Relaxed structures from a DFT study of one Mg atom on free-standing monolayer 1T-PtSe2 with one Se vacancy in the upper face

They can include metastable forms and reference structures, such as a clean host or a free molecule. Learned potentials proposed many of the starting structures, and made any amorphous part.

A slab (MgPt16Se31), relaxed in r2SCAN+rVV10:
48
Lattice="14.737 0 0 -7.3685 12.7626 0 0 0 17" pbc="T T F"
Mg 7.366 10.183 6.699
Se 7.367 7.757 7.038
Se 3.67 8.528 7.55
Se 7.367 2.097 7.628
Se -0.002 2.18 7.623
Se 3.75 2.192 7.62
Se 10.981 2.193 7.619
Se 5.483 5.205 7.59
Se 9.25 5.205 7.59
Se -1.854 5.329 7.641
Se 1.849 5.329 7.64
Se -3.675 8.528 7.55
Se -0.002 8.524 7.614
Se -1.848 11.714 7.628
Se 1.844 11.714 7.628
Se -5.527 11.775 7.602
Se 5.522 11.775 7.6
Pt 5.539 7.414 8.787
Pt 9.194 7.414 8.787
Pt 1.803 1.128 8.898
Pt 12.931 1.127 8.898
Pt 7.366 4.219 8.932
Pt -1.853 7.472 8.932
Pt 1.849 7.472 8.932
Pt -3.71 10.636 8.912
Pt 3.706 10.635 8.911
Pt 5.491 1.058 8.978
Pt 9.242 1.058 8.978
Pt -0.002 4.293 8.964
Pt 3.673 4.256 8.994
Pt 11.06 4.256 8.995
Pt -0.002 10.65 8.951
Pt 7.366 10.882 9.104
Se 7.366 6.394 10.151
Se 3.739 6.46 10.238
Se 10.993 6.46 10.239
Se -1.884 9.603 10.245
Se 1.88 9.603 10.245
Se 5.607 9.58 10.161
Se 9.124 9.581 10.161
Se 3.598 0.003 10.266
Se 7.366 0.003 10.286
Se 11.135 0.003 10.265
Se -1.799 3.159 10.29
Se 1.794 3.159 10.29
Se 5.527 3.188 10.3
Se 9.206 3.188 10.301
Se -0.002 6.431 10.277

A slab (MgPt16Se31), relaxed in r2SCAN+rVV10:
48
Lattice="14.737 0 0 -7.3685 12.7626 0 0 0 17" pbc="T T F"
Mg 3.699 12.761 6.38
Se 5.604 11.654 7.736
Se 0.054 2.112 7.824
Se 11.057 2.173 7.761
Se 1.837 11.662 7.763
Se 3.732 2.116 7.897
Se 7.367 2.133 7.88
Se -1.844 5.312 7.918
Se 1.863 5.298 7.887
Se 5.559 5.294 7.917
Se 9.232 5.322 7.946
Se -3.675 8.495 7.911
Se -0.001 8.496 7.921
Se 3.712 8.456 7.855
Se 7.405 8.458 7.906
Se -5.506 11.672 7.873
Se -1.828 11.664 7.93
Pt 1.842 1.033 9.137
Pt 9.263 1.044 9.136
Pt 12.961 1.029 9.06
Pt 3.719 10.617 9.108
Pt 5.527 1.043 9.234
Pt 0.02 4.225 9.191
Pt 3.693 4.219 9.227
Pt 7.39 4.235 9.248
Pt -1.832 7.431 9.235
Pt 1.864 7.425 9.21
Pt 5.555 7.439 9.224
Pt -3.678 10.621 9.225
Pt 7.417 10.633 9.174
Pt 11.075 4.264 9.281
Pt 9.22 7.461 9.256
Pt -0.013 10.601 9.276
Se 3.782 12.744 10.425
Se 7.435 0.012 10.509
Se 1.827 3.116 10.518
Se 9.24 3.117 10.532
Se 12.95 3.068 10.481
Se 0.022 6.354 10.538
Se 3.706 6.359 10.537
Se 1.914 9.579 10.502
Se 5.545 9.63 10.486
Se -3.729 12.749 10.537
Se 5.538 3.168 10.569
Se 7.382 6.37 10.578
Se -3.672 6.477 10.62
Se -1.924 9.505 10.619
Se -5.491 9.587 10.584

A slab (MgPt16Se31), relaxed in r2SCAN+rVV10:
48
Lattice="14.737 0 0 -7.3685 12.7626 0 0 0 17" pbc="T T F"
Se 3.85 2.226 7.11
Se 10.882 2.225 7.11
Se 7.366 8.315 7.11
Se 7.366 2.133 7.212
Se -1.84 5.314 7.234
Se 1.836 5.315 7.234
Se 5.529 5.316 7.211
Se 9.204 5.316 7.211
Se -3.688 8.516 7.234
Se -0.002 8.509 7.232
Se 3.684 8.516 7.234
Se -1.85 11.698 7.234
Se 1.846 11.698 7.234
Se -0.002 2.097 7.29
Se -5.556 11.716 7.29
Se 5.552 11.716 7.29
Pt 5.53 1.072 8.544
Pt 9.203 1.072 8.544
Pt 3.692 4.256 8.544
Pt 7.366 4.255 8.538
Pt 11.041 4.256 8.544
Pt 5.528 7.437 8.544
Pt 9.205 7.437 8.544
Pt 1.891 1.094 8.571
Pt 12.842 1.094 8.571
Pt -0.002 4.254 8.571
Pt -1.844 7.446 8.558
Pt 1.84 7.446 8.558
Pt -3.688 10.637 8.571
Pt -0.002 10.636 8.558
Pt 3.683 10.637 8.57
Pt 7.366 10.578 8.571
Mg -0.002 0.001 9.846
Se 3.689 0.009 9.89
Se 7.366 -0.001 9.887
Se 11.044 0.009 9.89
Se 1.851 3.194 9.89
Se 5.53 3.195 9.874
Se 9.202 3.195 9.874
Se 12.882 3.194 9.89
Se -3.685 6.383 9.887
Se -0.002 6.386 9.887
Se 3.681 6.383 9.887
Se 7.366 6.375 9.874
Se -1.841 9.571 9.886
Se 1.837 9.571 9.886
Se 5.528 9.563 9.89
Se 9.205 9.563 9.89

A slab (MgPt16Se31), relaxed in r2SCAN+rVV10:
48
Lattice="14.737 0 0 -7.3685 12.7626 0 0 0 17" pbc="T T F"
Se 0.197 2.3 6.898
Se 5.475 11.442 6.898
Se 3.829 2.194 6.998
Se 1.871 5.302 7.041
Se 7.384 8.35 6.998
Se 3.712 8.492 7.041
Se -5.517 11.694 7.009
Se 5.596 5.278 7.084
Se -3.684 8.499 7.092
Se -0.005 8.511 7.084
Se -1.834 11.703 7.092
Se 7.457 2.124 7.203
Se 9.258 5.243 7.203
Se -1.875 5.314 7.183
Se 1.829 11.729 7.183
Se 11.277 1.998 7.751
Mg 13.925 0.469 8.35
Pt 1.896 1.073 8.27
Pt 7.387 10.584 8.27
Pt 5.52 1.062 8.43
Pt 3.703 4.236 8.394
Pt 0.05 4.302 8.421
Pt 1.862 7.434 8.368
Pt 5.552 7.438 8.394
Pt -1.842 7.466 8.444
Pt 9.209 7.451 8.43
Pt -3.696 10.643 8.387
Pt -0.018 10.625 8.444
Pt 3.668 10.568 8.421
Pt 7.383 4.246 8.508
Pt 9.175 1.009 8.644
Pt 11.082 4.313 8.644
Se 3.607 0.01 9.684
Se 1.863 3.138 9.683
Se 0.042 6.425 9.749
Se 3.691 6.377 9.708
Se 1.825 9.514 9.749
Se 5.583 9.581 9.683
Se 9.164 9.634 9.684
Se 5.506 3.181 9.778
Se 7.367 6.404 9.779
Se -3.696 6.497 9.824
Se -1.869 9.588 9.756
Se -0.106 12.715 9.824
Pt 12.194 1.468 9.901
Se 9.173 3.212 9.955
Se -1.665 3.652 10.102
Se 3.373 12.379 10.102

A slab (MgPt16Se31), relaxed in r2SCAN+rVV10:
48
Lattice="14.737 0 0 -7.3685 12.7626 0 0 0 17" pbc="T T F"
Se 0.323 2.321 6.95
Se 10.618 2.379 6.936
Se 5.52 11.32 6.95
Mg 12.799 1.117 7.024
Se -1.861 5.323 7.294
Se -5.538 11.706 7.277
Se 1.829 11.713 7.294
Se 3.706 2.131 7.397
Se 7.294 2.132 7.41
Se 1.838 5.347 7.374
Se 5.504 5.33 7.411
Se 9.169 5.38 7.41
Se -3.714 8.506 7.375
Se -0.006 8.512 7.361
Se 3.657 8.497 7.375
Se 7.376 8.487 7.398
Se -1.855 11.726 7.375
Pt 1.723 1.015 8.584
Pt 9.241 1.088 8.598
Pt -0.028 4.219 8.586
Pt 11.046 4.216 8.598
Pt 3.701 10.677 8.587
Pt 7.352 10.762 8.584
Pt 3.638 4.234 8.724
Pt 7.343 4.269 8.726
Pt -1.855 7.437 8.665
Pt 1.831 7.451 8.71
Pt 5.521 7.495 8.724
Pt -3.714 10.653 8.656
Pt 0.001 10.651 8.664
Pt 5.495 1.064 8.752
Pt 9.194 7.472 8.753
Pt 13.537 0.693 9.397
Se 11.24 0.05 9.875
Se 12.945 3.004 9.874
Se 7.44 0.005 10.009
Se 1.741 3.112 9.962
Se 9.234 3.178 9.97
Se -0.044 6.318 9.991
Se 11.084 6.317 10.01
Se 3.669 6.389 10.032
Se -1.855 9.579 9.992
Se 1.874 9.642 9.991
Se -5.603 9.708 9.996
Se 5.544 9.698 9.963
Se -3.84 12.761 9.996
Se 5.496 3.198 10.063
Se 7.346 6.404 10.064

A slab (MgPt16Se31), relaxed in r2SCAN+rVV10:
48
Lattice="14.737 0 0 -7.3685 12.7626 0 0 0 17" pbc="T T F"
Mg 14.735 0.001 6.362
Se -0.002 2.161 7.729
Se -5.499 11.683 7.728
Se 5.495 11.684 7.728
Se 3.744 2.164 7.89
Se 10.986 2.165 7.888
Se -1.837 5.328 7.945
Se 1.832 5.328 7.945
Se 7.366 8.439 7.891
Se -3.675 8.511 7.945
Se -0.002 8.509 7.931
Se 3.67 8.511 7.945
Se -1.84 11.689 7.945
Se 1.836 11.689 7.945
Se 7.366 2.138 7.95
Se 5.532 5.314 7.95
Se 9.2 5.315 7.95
Pt 1.813 1.048 9.045
Pt 12.92 1.048 9.046
Pt 7.367 10.668 9.044
Pt 5.504 1.063 9.261
Pt 9.229 1.063 9.26
Pt 3.67 4.238 9.261
Pt 11.062 4.238 9.26
Pt -0.002 4.279 9.273
Pt 7.366 4.256 9.287
Pt -1.842 7.447 9.26
Pt 1.837 7.447 9.26
Pt 5.533 7.465 9.261
Pt 9.199 7.465 9.261
Pt -3.666 10.625 9.273
Pt -0.002 10.634 9.26
Pt 3.661 10.625 9.273
Se 3.561 0.027 10.501
Se 11.172 0.027 10.501
Se 1.801 3.073 10.501
Se 12.931 3.074 10.501
Se 5.607 9.666 10.501
Se 9.126 9.666 10.501
Se 7.367 0.004 10.578
Se 5.514 3.186 10.604
Se 9.218 3.187 10.604
Se 3.685 6.381 10.578
Se 7.366 6.394 10.605
Se 11.048 6.381 10.578
Se -0.003 6.48 10.638
Se -1.759 9.524 10.638
Se 1.755 9.524 10.638
